Relaxed point defects in N2SeS2O2 (C2/c)

Each is one defect in a periodic cell, named by the atoms that it adds and removes. Nearby atoms may have rearranged, and its site needn't be the most stable one. Unless it was free, the lattice is the bulk crystal's, which may come from another functional.

C in place of one N atom (CN15O16S16Se8, charge -1), loosely relaxed in r2SCAN+rVV10:
56
Lattice="-7.2317 -2.2143 -6.6617 8.0779 -6.643 -0.1551 -0.8462 -8.8573 6.8168" pbc="T T T"
O -4.376 -4.689 -6.13
Se 0.732 -7.327 -4.96
C 2.185 -8.496 -4.764
N -0.569 -8.573 -4.583
S -2.016 -8.186 -4.266
O -2.323 -6.751 -4.168
S -1.979 -3.715 -4.085
O -5.083 -4.082 -3.038
S 2.773 -9.289 -2.909
O -4.888 -8.606 -2.904
O 3.307 -6.305 -2.842
S -5.264 -7.238 -2.533
N 1.397 -4.758 -2.058
N 1.556 -9.011 -1.945
N -6.644 -7.002 -1.922
Se 0.195 -14.914 -1.68
Se 0.263 -10.305 -1.722
Se 0.166 -6.04 -1.679
N -1.098 -9.163 -1.38
N -1.063 -13.666 -1.292
N -1.098 -4.789 -1.275
S -2.495 -9.58 -0.902
S 5.633 -7.364 -0.912
S -2.469 -14 -0.789
S -2.525 -5.112 -0.822
O -2.734 -11.015 -0.665
O -2.87 -6.53 -0.661
O 5.36 -8.777 -0.633
O -5.543 -9.269 0.339
O 2.701 -6.896 0.356
O 2.85 -11.365 0.57
S 2.407 -8.307 0.63
S 2.432 -12.755 0.779
S 2.441 -3.854 0.796
N 1.016 -12.999 1.301
S -5.423 -10.425 1.287
N 1.053 -8.613 1.284
N 1.027 -4.1 1.331
Se -0.182 -11.7 1.725
Se -0.201 -7.331 1.651
Se -0.186 -2.819 1.771
N 6.598 -10.689 1.955
N -1.478 -12.92 2.099
N -1.462 -8.552 2.106
S 5.187 -10.372 2.456
O 4.905 -13.395 2.581
S -2.863 -8.182 2.604
O 4.835 -8.964 2.675
O -3.043 -11.175 3.119
O 2.386 -10.821 4.042
S 1.98 -13.806 4.245
S 2.017 -9.411 4.217
N 0.617 -9.123 4.76
Se -0.575 -10.417 5.222
N -1.891 -9.21 5.562
O 4.434 -13.211 6.03

C in place of one N atom (CN15O16S16Se8, charge +1), loosely relaxed in r2SCAN+rVV10:
56
Lattice="-7.2317 -2.2143 -6.6617 8.0779 -6.643 -0.1551 -0.8462 -8.8573 6.8168" pbc="T T T"
O -4.501 -4.571 -6.185
Se 0.725 -7.192 -4.909
N -0.547 -8.503 -4.666
C 2.181 -8.335 -4.698
S -1.993 -8.165 -4.281
S -1.98 -3.731 -4.173
O -2.306 -6.759 -4.022
O -5.058 -4.053 -3.217
S 2.711 -9.298 -3.045
O -4.843 -8.68 -2.797
O 3.232 -6.358 -2.704
S -5.211 -7.313 -2.419
N 1.353 -9.049 -2.243
N 1.421 -4.717 -1.924
Se 0.249 -10.369 -1.83
N -6.601 -7.063 -1.826
Se 0.211 -14.96 -1.639
Se 0.173 -6.009 -1.643
N -1.06 -13.689 -1.353
N -1.11 -9.23 -1.446
N -1.14 -4.788 -1.355
S 5.609 -7.37 -0.989
S -2.551 -5.153 -0.882
S -2.452 -14.018 -0.799
S -2.471 -9.618 -0.845
O 5.321 -8.776 -0.685
O -2.807 -6.569 -0.581
O -2.689 -11.02 -0.497
O -5.544 -9.335 0.298
O 2.749 -11.301 0.433
O 2.783 -6.782 0.526
S 2.45 -8.198 0.708
S 2.472 -12.684 0.839
S 2.449 -3.734 0.888
S -5.414 -10.408 1.312
N 1.054 -8.531 1.257
N 1.087 -12.979 1.42
N 1.053 -4.065 1.431
Se -0.172 -11.688 1.68
Se -0.17 -7.267 1.711
Se -0.271 -2.851 1.698
N 6.545 -10.771 1.826
N -1.456 -12.917 2.045
N -1.481 -8.501 1.957
S 5.176 -10.417 2.427
S -2.867 -8.16 2.521
O 4.964 -13.419 2.779
O 4.974 -9.007 2.788
O -3.102 -11.185 2.968
O 2.362 -10.905 3.932
S 2.02 -9.509 4.232
S 2.006 -13.832 4.41
N 0.619 -9.22 4.775
Se -0.634 -10.488 5.123
N -1.918 -9.244 5.451
O 4.508 -13.21 6.193

C in place of one N atom (CN15O16S16Se8, atomic moments summing to 0.7 μB), loosely relaxed in r2SCAN+rVV10:
56
Lattice="-7.2317 -2.2143 -6.6617 8.0779 -6.643 -0.1551 -0.8462 -8.8573 6.8168" pbc="T T T"
O -4.432 -4.579 -6.139
Se 0.725 -7.296 -4.925
C 2.219 -8.405 -4.68
N -0.55 -8.573 -4.579
S -1.999 -8.19 -4.257
O -2.313 -6.763 -4.147
S -1.965 -3.742 -4.114
O -5.123 -4.088 -3.153
S 2.723 -9.304 -3.033
O -4.842 -8.645 -2.823
O 3.268 -6.359 -2.745
S -5.233 -7.27 -2.497
N 1.379 -8.984 -2.203
N 1.408 -4.736 -2.02
N -6.628 -7.02 -1.921
Se 0.272 -10.323 -1.779
Se 0.2 -14.923 -1.684
Se 0.173 -6.015 -1.646
N -1.058 -13.661 -1.321
N -1.078 -9.198 -1.339
N -1.119 -4.785 -1.298
S 5.613 -7.364 -0.953
S -2.457 -14.004 -0.8
S -2.465 -9.603 -0.823
S -2.535 -5.142 -0.834
O 5.314 -8.772 -0.67
O -2.72 -11.022 -0.581
O -2.822 -6.566 -0.598
O -5.577 -9.347 0.318
O 2.794 -11.344 0.494
O 2.772 -6.812 0.486
S 2.442 -8.222 0.712
S 2.452 -12.741 0.785
S 2.442 -3.756 0.814
N 1.054 -13.021 1.338
N 1.051 -8.543 1.271
N 1.034 -4.061 1.333
S -5.377 -10.391 1.356
Se -0.163 -11.714 1.701
Se -0.19 -7.281 1.696
Se -0.248 -2.83 1.7
N 6.569 -10.732 1.888
N -1.456 -12.933 2.082
N -1.46 -8.526 2.066
S 5.181 -10.396 2.445
S -2.861 -8.174 2.581
O 4.919 -13.4 2.662
O 4.902 -8.982 2.735
O -3.072 -11.198 3.05
O 2.38 -10.87 4.011
S 2.013 -9.463 4.216
S 1.992 -13.834 4.309
N 0.608 -9.167 4.742
Se -0.609 -10.45 5.165
N -1.91 -9.229 5.51
O 4.473 -13.213 6.07

Bi in place of one S atom (BiN16O16S15Se8, charge -1), loosely relaxed in r2SCAN+rVV10:
56
Lattice="-7.2317 -2.2143 -6.6617 8.0779 -6.643 -0.1551 -0.8462 -8.8573 6.8168" pbc="T T T"
O -4.45 -4.29 -6.396
S -4.604 -5.67 -5.788
N -0.481 -8.733 -4.549
Se 1.002 -7.615 -4.482
N 2.294 -8.884 -4.285
S -2.173 -4.061 -4.296
S -1.873 -8.33 -4.048
O -2.075 -6.918 -3.7
O -4.893 -8.668 -2.823
O -4.985 -4.18 -2.743
S 2.809 -9.39 -2.61
O 3.227 -6.323 -2.573
S -5.16 -7.264 -2.495
N 1.456 -4.538 -2.03
N -6.553 -6.949 -1.948
Se 0.251 -14.879 -1.848
N 1.511 -9.153 -1.694
Se 0.138 -10.378 -1.642
N -1.022 -13.629 -1.51
N -1.278 -9.2 -1.529
Se 0.224 -5.739 -1.427
N -1.089 -4.486 -1.313
S -2.425 -13.858 -0.956
S -2.526 -4.828 -0.887
S 5.728 -7.117 -0.784
O 5.415 -8.543 -0.693
S -2.525 -9.269 -0.595
O -2.791 -6.229 -0.535
O -3.031 -10.675 -0.288
O 2.39 -7.012 0.319
O 2.753 -11.318 0.461
S 2.251 -8.452 0.576
S 2.358 -12.675 0.825
Bi -5.267 -10.785 0.936
N -1.86 -8.895 1.194
N 0.915 -8.889 1.227
N 0.931 -12.932 1.306
Se -0.486 -7.683 1.332
Se -0.434 -11.711 1.432
N 1.276 -3.781 1.512
O -4.36 -8.869 1.592
Se -0.085 -2.663 1.919
N -1.279 -4.043 2.03
N -1.553 -12.966 2.063
S 5.326 -10.53 2.252
O -3.691 -11.554 2.385
S -3.092 -8.566 2.436
O 4.994 -13.764 2.527
O 4.829 -9.186 2.552
O 2.131 -10.88 3.603
S 1.935 -9.453 3.88
S 2.011 -13.763 4.286
N 0.624 -9.061 4.583
Se -0.689 -10.273 4.998
N -1.831 -8.97 5.592
O 4.421 -13.001 6.11

Bi in place of one S atom (BiN16O16S15Se8, charge +1), loosely relaxed in r2SCAN+rVV10:
56
Lattice="-7.2317 -2.2143 -6.6617 8.0779 -6.643 -0.1551 -0.8462 -8.8573 6.8168" pbc="T T T"
O -4.32 -4.417 -6.058
Se 0.997 -7.537 -4.676
N -0.458 -8.641 -4.493
N 2.264 -8.814 -4.42
S -2.078 -3.979 -4.323
S -1.892 -8.233 -4.14
O -2.208 -6.806 -4.029
O -5.111 -4.203 -2.878
S 2.785 -9.41 -2.755
O 3.24 -6.472 -2.554
S -5.219 -7.361 -2.477
O -4.898 -8.794 -2.432
N -6.642 -6.974 -2.065
N 1.434 -4.716 -2.048
N 1.45 -9.04 -1.934
Se 0.225 -14.892 -1.729
Se 0.184 -10.232 -1.651
Se 0.15 -5.938 -1.642
N -1.065 -13.637 -1.458
N -1.118 -4.654 -1.411
N -1.104 -9.048 -1.336
S -2.555 -4.966 -0.978
S -2.467 -13.93 -0.928
O 5.349 -8.641 -0.786
S 5.733 -7.229 -0.81
O -2.882 -6.372 -0.713
S -2.439 -9.258 -0.534
O -2.769 -10.69 -0.218
O 2.622 -11.182 0.327
S 2.294 -8.145 0.743
O 2.536 -6.701 0.681
S 2.43 -12.566 0.764
S 2.46 -3.624 0.796
Bi -5.138 -10.798 0.911
N 0.882 -8.615 1.141
N -1.811 -8.769 1.267
N 1.055 -3.877 1.298
N 1.074 -12.929 1.379
Se -0.266 -11.694 1.544
O -4.339 -8.82 1.52
Se -0.515 -7.501 1.48
N 6.587 -10.733 1.755
Se -0.253 -2.751 1.794
N -1.456 -12.898 2.109
S 5.183 -10.466 2.3
O -3.585 -11.464 2.394
S -3.143 -8.44 2.43
O 4.894 -13.638 2.482
O 4.883 -9.1 2.742
O 2.223 -10.957 3.612
S 2.023 -9.57 4.04
S 2.02 -13.915 4.352
N 0.696 -9.233 4.741
Se -0.652 -10.425 5.063
N -1.78 -9.113 5.663
O 4.435 -13.092 6.113

Bi in place of one S atom (BiN16O16S15Se8, atomic moments summing to 0.7 μB), loosely relaxed in r2SCAN+rVV10:
56
Lattice="-7.2317 -2.2143 -6.6617 8.0779 -6.643 -0.1551 -0.8462 -8.8573 6.8168" pbc="T T T"
O -4.338 -4.425 -6.188
Se 1.034 -7.578 -4.607
N -0.446 -8.683 -4.547
N 2.32 -8.842 -4.375
S -2.069 -4.014 -4.332
S -1.868 -8.277 -4.158
O -2.143 -6.85 -3.956
O -5.096 -4.222 -2.81
S 2.802 -9.418 -2.701
O -4.91 -8.795 -2.478
S -5.211 -7.358 -2.505
O 3.281 -6.448 -2.472
N -6.629 -6.967 -2.078
N 1.442 -4.691 -2.102
N 1.478 -9.049 -1.869
Se 0.23 -14.88 -1.752
Se 0.171 -10.258 -1.637
Se 0.185 -5.905 -1.598
N -1.057 -13.63 -1.469
N -1.168 -9.063 -1.386
N -1.088 -4.623 -1.391
S -2.534 -4.909 -0.963
S -2.453 -13.91 -0.917
S 5.744 -7.2 -0.785
O 5.375 -8.614 -0.711
O -2.88 -6.302 -0.659
S -2.462 -9.241 -0.532
O -2.857 -10.674 -0.239
O 2.747 -11.18 0.438
S 2.442 -12.57 0.773
O 2.492 -6.737 0.757
S 2.497 -3.627 0.782
Bi -5.16 -10.804 0.926
S 2.29 -8.189 0.852
N 0.882 -8.67 1.243
N 1.044 -12.896 1.305
N -1.846 -8.801 1.303
N 1.104 -3.877 1.328
Se -0.298 -11.664 1.497
Se -0.533 -7.534 1.467
O -4.363 -8.85 1.578
N 6.657 -10.721 1.809
Se -0.193 -2.733 1.816
N -1.448 -12.904 2.079
S 5.234 -10.502 2.321
O -3.593 -11.51 2.399
O 4.897 -13.687 2.539
S -3.136 -8.493 2.476
O 4.855 -9.141 2.709
O 2.227 -10.956 3.622
S 2.018 -9.563 4.027
S 2.037 -13.894 4.325
N 0.681 -9.219 4.702
Se -0.664 -10.408 5.036
N -1.788 -9.091 5.636
O 4.455 -13.068 6.151

P in place of one S atom (N16O16PS15Se8, charge -1), loosely relaxed in r2SCAN+rVV10:
56
Lattice="-7.2317 -2.2143 -6.6617 8.0779 -6.643 -0.1551 -0.8462 -8.8573 6.8168" pbc="T T T"
O -4.357 -4.642 -6.118
N 1.985 -8.583 -5.341
Se 0.718 -7.316 -5.047
N -0.63 -8.483 -4.719
S -2.051 -8.108 -4.284
O -2.356 -6.678 -4.067
S -1.996 -3.66 -4.129
O -4.994 -4.239 -2.858
S 2.844 -9.451 -2.772
O -4.868 -8.752 -2.73
O 3.27 -6.506 -2.749
S -5.234 -7.354 -2.481
N 1.498 -9.1 -2.118
N 1.433 -4.817 -2.14
N -6.623 -7.067 -1.915
Se 0.244 -10.384 -1.756
Se 0.195 -6.081 -1.726
Se 0.232 -14.982 -1.629
N -1.022 -9.157 -1.314
N -1.063 -4.835 -1.315
N -1.022 -13.734 -1.228
S -2.422 -9.595 -0.86
S 5.627 -7.376 -0.911
S -2.443 -14.051 -0.762
O -2.646 -11.045 -0.782
S -2.481 -5.164 -0.84
O 5.319 -8.794 -0.695
O -2.824 -6.577 -0.641
O 2.695 -6.788 0.526
O 2.799 -11.189 0.633
S 2.38 -8.202 0.746
S 2.438 -12.607 0.778
O -5.328 -8.876 0.802
S 2.448 -3.802 0.799
P -5.495 -10.354 1.062
N 1.021 -12.907 1.27
N 0.987 -8.527 1.291
N 1.025 -4.04 1.307
Se -0.19 -11.63 1.723
Se -0.258 -7.26 1.701
Se -0.207 -2.757 1.695
N 6.611 -10.636 1.978
N -1.485 -12.861 2.074
N -1.509 -8.51 2.127
S 5.193 -10.336 2.462
O 4.829 -13.385 2.579
O 4.792 -8.931 2.601
S -2.925 -8.168 2.597
O -3.068 -11.122 3.075
O 2.378 -10.943 4.104
S 2.011 -13.964 4.198
S 2.028 -9.524 4.244
N 0.614 -9.203 4.73
Se -0.609 -10.465 5.183
N -1.894 -9.239 5.56
O 4.419 -13.253 6.03

P in place of one S atom (N16O16PS15Se8, charge +1), loosely relaxed in r2SCAN+rVV10:
56
Lattice="-7.2317 -2.2143 -6.6617 8.0779 -6.643 -0.1551 -0.8462 -8.8573 6.8168" pbc="T T T"
S -4.811 -5.14 -5.857
N 1.712 -8.859 -5.415
Se 0.62 -7.419 -5.046
N -0.758 -8.529 -4.696
S -2.18 -8.166 -4.266
O -2.504 -6.746 -4.111
S -1.924 -3.824 -4.145
O 3.173 -6.502 -2.92
O -4.85 -4.241 -2.798
O -4.843 -8.744 -2.67
S -5.265 -7.34 -2.651
S 2.965 -9.51 -2.494
N -6.674 -7.043 -2.129
N 1.481 -4.794 -2.028
N 1.567 -9.205 -1.948
Se 0.25 -14.966 -1.698
Se 0.276 -10.468 -1.722
Se 0.214 -6.063 -1.71
N -1.04 -13.739 -1.332
N -0.982 -9.221 -1.282
N -1.039 -4.825 -1.268
S 5.618 -7.353 -0.951
S -2.474 -5.164 -0.854
S -2.431 -14.065 -0.785
O -2.631 -11.099 -0.801
S -2.389 -9.655 -0.85
O -2.844 -6.581 -0.758
O 5.412 -8.73 -0.484
O 2.937 -11.291 0.594
S 2.506 -12.689 0.723
O -5.171 -12.346 0.729
O -4.952 -9.786 0.651
O 2.585 -6.529 0.667
S 2.414 -7.974 0.878
P -5.789 -10.92 1.005
N 1.09 -12.962 1.23
N 1.036 -8.457 1.344
N 1.036 -3.216 1.31
Se 7.614 -9.093 1.63
Se -0.128 -11.691 1.688
Se -0.317 -7.292 1.679
N 6.693 -10.663 1.91
N -1.373 -12.943 2.106
N -1.504 -8.612 2.07
S 5.273 -10.521 2.489
O 4.845 -13.501 2.58
S -2.919 -8.284 2.565
O 4.83 -9.162 2.785
O -3.188 -11.291 2.912
S 2.022 -13.962 4.225
O 2.368 -10.941 4.204
S 2.017 -9.518 4.251
N 0.587 -9.174 4.688
Se -0.638 -10.461 5.104
N -1.953 -9.234 5.397
O 4.471 -13.252 6.155

P in place of one S atom (N16O16PS15Se8, atomic moments summing to 0.7 μB), loosely relaxed in r2SCAN+rVV10:
56
Lattice="-7.2317 -2.2143 -6.6617 8.0779 -6.643 -0.1551 -0.8462 -8.8573 6.8168" pbc="T T T"
O -4.425 -4.621 -6.185
N 1.977 -8.502 -5.311
Se 0.691 -7.319 -5.098
N -0.648 -8.52 -4.788
S -2.04 -8.15 -4.262
S -2.001 -3.73 -4.191
O -2.297 -6.753 -3.902
O 3.193 -6.464 -2.897
O -4.9 -8.718 -2.753
O -4.902 -4.249 -2.826
S 2.883 -9.484 -2.692
S -5.237 -7.334 -2.409
N 1.506 -9.157 -2.102
N 1.47 -4.777 -2.007
N -6.613 -7.036 -1.809
Se 0.26 -10.434 -1.726
Se 0.218 -6.07 -1.721
Se 0.207 -14.938 -1.584
N -1.036 -9.195 -1.406
N -1.074 -13.674 -1.331
N -1.065 -4.842 -1.335
S 5.608 -7.397 -1.001
S -2.433 -9.61 -0.93
S -2.469 -14.001 -0.793
O 5.278 -8.808 -0.761
S -2.47 -5.171 -0.825
O -2.645 -11.038 -0.688
O -2.804 -6.579 -0.58
O -5.46 -8.964 0.389
O 2.806 -11.233 0.541
O 2.781 -6.796 0.531
S 2.438 -8.201 0.779
S 2.488 -12.629 0.877
S 2.471 -3.783 0.864
P -5.5 -10.346 0.956
N 1.04 -8.512 1.32
N 1.081 -12.936 1.395
N 1.064 -4.059 1.399
Se -0.189 -11.668 1.698
Se -0.208 -7.256 1.742
Se -0.216 -2.798 1.702
N 6.612 -10.696 1.958
N -1.496 -8.508 2.031
N -1.462 -12.916 2.066
S 5.204 -10.372 2.459
S -2.886 -8.17 2.575
O 4.853 -8.958 2.651
O 4.931 -13.411 2.771
O -3.137 -11.187 2.947
O 2.368 -10.938 3.945
S 2.023 -9.54 4.233
S 2.028 -13.934 4.279
N 0.619 -9.241 4.762
Se -0.626 -10.512 5.121
N -1.904 -9.274 5.489
O 4.499 -13.188 6.242

Sb in place of one S atom (N16O16S15SbSe8, charge -1), loosely relaxed in r2SCAN+rVV10:
56
Lattice="-7.2317 -2.2143 -6.6617 8.0779 -6.643 -0.1551 -0.8462 -8.8573 6.8168" pbc="T T T"
O -4.51 -4.241 -6.359
S -4.617 -5.64 -5.794
N -0.43 -8.701 -4.577
Se 1.029 -7.566 -4.525
N 2.357 -8.798 -4.367
S -2.213 -4.055 -4.342
S -1.839 -8.307 -4.123
O -2.081 -6.898 -3.787
O -4.897 -8.68 -2.894
O -4.998 -4.162 -2.807
S 2.819 -9.379 -2.625
S -5.161 -7.289 -2.521
O 3.26 -6.332 -2.489
N 1.451 -4.56 -2.049
N -6.543 -6.981 -1.941
Se 0.246 -14.895 -1.839
Se 0.168 -10.369 -1.676
N 1.524 -9.13 -1.743
N -1.01 -13.627 -1.505
N -1.215 -9.165 -1.513
Se 0.228 -5.765 -1.439
N -1.091 -4.523 -1.326
S -2.419 -13.846 -0.959
S -2.529 -4.858 -0.904
S 5.699 -7.126 -0.783
O 5.381 -8.55 -0.652
S -2.489 -9.303 -0.631
O -2.805 -6.252 -0.531
O -2.913 -10.719 -0.324
O 2.739 -11.333 0.466
O 2.445 -6.953 0.475
S 2.258 -8.391 0.703
S 2.344 -12.688 0.837
Sb -5.225 -10.771 1.015
N 0.887 -8.84 1.245
N 0.913 -12.929 1.317
N -1.861 -8.889 1.251
Se -0.445 -11.693 1.406
Se -0.517 -7.655 1.367
N 1.265 -3.806 1.486
O -4.346 -8.972 1.617
Se -0.099 -2.694 1.898
N -1.586 -12.916 2.039
N -1.292 -4.067 2.016
O -3.759 -11.539 2.318
S 5.323 -10.537 2.273
S -3.078 -8.603 2.476
O 4.92 -13.798 2.55
O 4.855 -9.187 2.593
O 2.178 -10.893 3.676
S 1.933 -9.472 3.952
S 2.022 -13.777 4.304
N 0.578 -9.097 4.56
Se -0.73 -10.301 4.978
N -1.871 -8.996 5.565
O 4.417 -12.99 6.092

Sb in place of one S atom (N16O16S15SbSe8, charge +1), loosely relaxed in r2SCAN+rVV10:
56
Lattice="-7.2317 -2.2143 -6.6617 8.0779 -6.643 -0.1551 -0.8462 -8.8573 6.8168" pbc="T T T"
O -4.34 -4.441 -5.949
Se 1.072 -7.488 -4.658
N -0.372 -8.606 -4.52
N 2.359 -8.752 -4.398
S -2.106 -3.974 -4.336
S -1.813 -8.202 -4.191
O -2.131 -6.777 -4.06
O -5.096 -4.185 -2.855
S 2.826 -9.395 -2.708
O -4.898 -8.748 -2.617
S -5.215 -7.321 -2.502
O 3.258 -6.458 -2.525
N -6.623 -6.963 -2.019
N 1.435 -4.722 -2.018
N 1.469 -9.025 -1.922
Se 0.224 -14.891 -1.753
Se 0.201 -10.236 -1.684
Se 0.153 -5.949 -1.621
N -1.062 -13.635 -1.459
N -1.093 -9.06 -1.355
N -1.122 -4.67 -1.406
S -2.555 -4.988 -0.967
S -2.465 -13.924 -0.929
S 5.714 -7.232 -0.797
O 5.355 -8.65 -0.723
O -2.87 -6.395 -0.689
S -2.442 -9.325 -0.597
O -2.718 -10.751 -0.269
O 2.619 -11.204 0.344
O 2.506 -6.72 0.642
S 2.261 -8.162 0.709
S 2.411 -12.586 0.781
S 2.458 -3.653 0.848
Sb -5.13 -10.791 1.057
N 0.849 -8.629 1.119
N -1.83 -8.788 1.285
N 1.041 -3.926 1.314
N 1.052 -12.931 1.399
Se -0.276 -11.68 1.549
O -4.35 -8.931 1.536
Se -0.542 -7.521 1.489
N 6.573 -10.739 1.761
Se -0.252 -2.774 1.796
N -1.483 -12.858 2.112
S 5.173 -10.438 2.303
O -3.638 -11.45 2.363
S -3.133 -8.48 2.44
O 4.829 -13.68 2.463
O 4.906 -9.058 2.723
O 2.237 -10.947 3.692
S 1.969 -9.533 3.987
S 2.025 -13.904 4.383
N 0.617 -9.186 4.615
Se -0.67 -10.404 5.05
N -1.821 -9.104 5.628
O 4.428 -13.09 6.097

Sb in place of one S atom (N16O16S15SbSe8, atomic moments summing to 0.7 μB), loosely relaxed in r2SCAN+rVV10:
56
Lattice="-7.2317 -2.2143 -6.6617 8.0779 -6.643 -0.1551 -0.8462 -8.8573 6.8168" pbc="T T T"
O -4.339 -4.51 -6.059
N -0.369 -8.666 -4.579
Se 1.086 -7.539 -4.633
N 2.401 -8.776 -4.392
S -2.089 -4.016 -4.353
S -1.805 -8.259 -4.238
O -2.089 -6.831 -4.052
O -5.059 -4.204 -2.829
S 2.848 -9.408 -2.682
O -4.899 -8.747 -2.693
S -5.212 -7.323 -2.548
O 3.291 -6.433 -2.501
N 1.44 -4.695 -2.094
N -6.611 -6.978 -2.032
N 1.509 -9.05 -1.886
Se 0.225 -14.895 -1.77
Se 0.193 -10.26 -1.677
Se 0.179 -5.918 -1.621
N -1.042 -13.636 -1.437
N -1.141 -9.067 -1.412
N -1.093 -4.64 -1.387
S -2.537 -4.936 -0.962
S -2.446 -13.914 -0.901
S 5.709 -7.214 -0.79
O 5.379 -8.635 -0.658
O -2.883 -6.337 -0.696
S -2.46 -9.314 -0.617
O -2.778 -10.745 -0.31
O 2.743 -11.225 0.433
O 2.49 -6.766 0.669
S 2.424 -12.609 0.78
S 2.272 -8.21 0.798
S 2.486 -3.717 0.812
Sb -5.129 -10.806 1.048
N 0.865 -8.672 1.214
N 1.029 -12.907 1.334
N -1.855 -8.816 1.307
N 1.074 -3.98 1.312
Se -0.298 -11.65 1.5
Se -0.551 -7.545 1.469
O -4.357 -8.97 1.557
N 6.624 -10.74 1.812
Se -0.192 -2.793 1.789
N -1.463 -12.861 2.088
S 5.209 -10.482 2.328
O -3.642 -11.505 2.353
O 4.813 -13.72 2.474
S -3.126 -8.525 2.457
O 4.86 -9.106 2.694
O 2.238 -10.934 3.725
S 1.968 -9.515 3.993
S 2.038 -13.881 4.331
N 0.604 -9.162 4.594
Se -0.678 -10.384 5.035
N -1.842 -9.088 5.598
O 4.442 -13.083 6.112

As in place of one S atom (AsN16O16S15Se8, charge -1), loosely relaxed in r2SCAN+rVV10:
56
Lattice="-7.2317 -2.2143 -6.6617 8.0779 -6.643 -0.1551 -0.8462 -8.8573 6.8168" pbc="T T T"
O -4.344 -4.631 -6.128
N 1.992 -8.716 -5.272
Se 0.782 -7.405 -5.006
N -0.624 -8.517 -4.716
S -2.045 -8.11 -4.312
O -2.314 -6.676 -4.083
S -1.967 -3.707 -4.107
S 2.832 -9.471 -2.774
O -4.877 -8.756 -2.752
O -5.029 -4.267 -2.847
O 3.275 -6.522 -2.744
S -5.237 -7.355 -2.51
N 1.505 -9.097 -2.089
N 1.445 -4.83 -2.137
N -6.622 -7.071 -1.933
Se 0.233 -10.372 -1.74
Se 0.192 -6.081 -1.728
Se 0.227 -14.971 -1.622
N -1.023 -9.126 -1.33
N -1.052 -4.823 -1.31
N -1.026 -13.721 -1.227
S -2.43 -9.53 -0.873
S 5.63 -7.357 -0.909
S -2.445 -14.036 -0.754
O -2.675 -10.976 -0.75
S -2.478 -5.132 -0.846
O 5.324 -8.776 -0.699
O -2.843 -6.541 -0.663
O 2.654 -6.773 0.524
O 2.8 -11.183 0.614
S 2.443 -12.603 0.761
O -5.296 -8.815 0.838
S 2.355 -8.19 0.752
S 2.433 -3.782 0.802
As -5.34 -10.475 1.031
N 1.033 -12.909 1.27
N 0.967 -8.528 1.301
N 1.008 -3.992 1.31
Se -0.177 -11.631 1.723
Se -0.29 -7.267 1.696
Se -0.228 -2.714 1.701
N 6.599 -10.614 1.971
N -1.445 -12.875 2.109
N -1.531 -8.528 2.129
O 4.81 -13.392 2.549
S 5.18 -10.331 2.458
O 4.76 -8.934 2.611
S -2.952 -8.177 2.584
O -3.094 -11.163 3.053
O 2.362 -10.944 4.064
S 2.024 -13.978 4.202
S 2.019 -9.526 4.225
N 0.613 -9.195 4.735
Se -0.616 -10.457 5.176
N -1.891 -9.218 5.561
O 4.422 -13.238 6.053

As in place of one S atom (AsN16O16S15Se8, charge +1), loosely relaxed in r2SCAN+rVV10:
56
Lattice="-7.2317 -2.2143 -6.6617 8.0779 -6.643 -0.1551 -0.8462 -8.8573 6.8168" pbc="T T T"
O -4.565 -4.548 -6.051
N -0.624 -8.138 -5.137
S -1.95 -8.138 -4.374
S -2.037 -3.518 -4.068
O -2.414 -6.852 -3.85
O 3.065 -6.504 -3.111
S 2.905 -9.604 -2.805
O -4.918 -8.825 -2.833
O -4.797 -4.382 -2.673
N 1.505 -9.26 -2.292
S -5.231 -7.494 -2.344
N 1.472 -4.875 -1.933
Se 0.349 -10.532 -1.71
N -6.576 -7.255 -1.653
Se 0.191 -6.156 -1.706
Se 0.182 -15.192 -1.578
N -0.977 -9.31 -1.476
S 5.556 -7.427 -1.254
N -1.012 -13.935 -1.12
N -1.041 -4.948 -1.14
S -2.361 -9.751 -0.988
O 5.329 -8.855 -1.022
O -2.508 -11.191 -0.713
S -2.453 -5.279 -0.652
O -2.857 -6.69 -0.597
S -2.341 -14.26 -0.388
N 0.563 -15.776 0.182
O -4.785 -9.205 0.249
O 2.835 -6.795 0.606
O 2.933 -11.255 0.714
As -5.954 -10.188 0.81
S 2.485 -8.211 0.764
S 2.454 -12.607 1.003
S 2.448 -3.734 1.005
N 1.084 -8.54 1.286
N 1.02 -12.767 1.504
N 1.065 -4.104 1.55
Se -0.517 -15.393 1.57
Se -0.171 -7.291 1.715
Se -0.182 -11.421 1.777
Se -0.277 -2.901 1.754
N -1.473 -8.55 1.953
N 6.652 -10.785 2.259
N -1.427 -12.592 2.361
S -2.862 -8.144 2.46
O 4.866 -8.984 2.599
O 5.059 -13.371 2.672
O -3.439 -11.018 2.683
S 5.234 -10.402 2.705
O 2.292 -10.935 4.09
S 1.975 -14.006 4.22
S 2.112 -9.569 4.571
N 0.723 -9.221 5.158
Se -0.609 -10.484 5.274
N -1.921 -9.23 5.415
O 4.273 -13.354 6.092
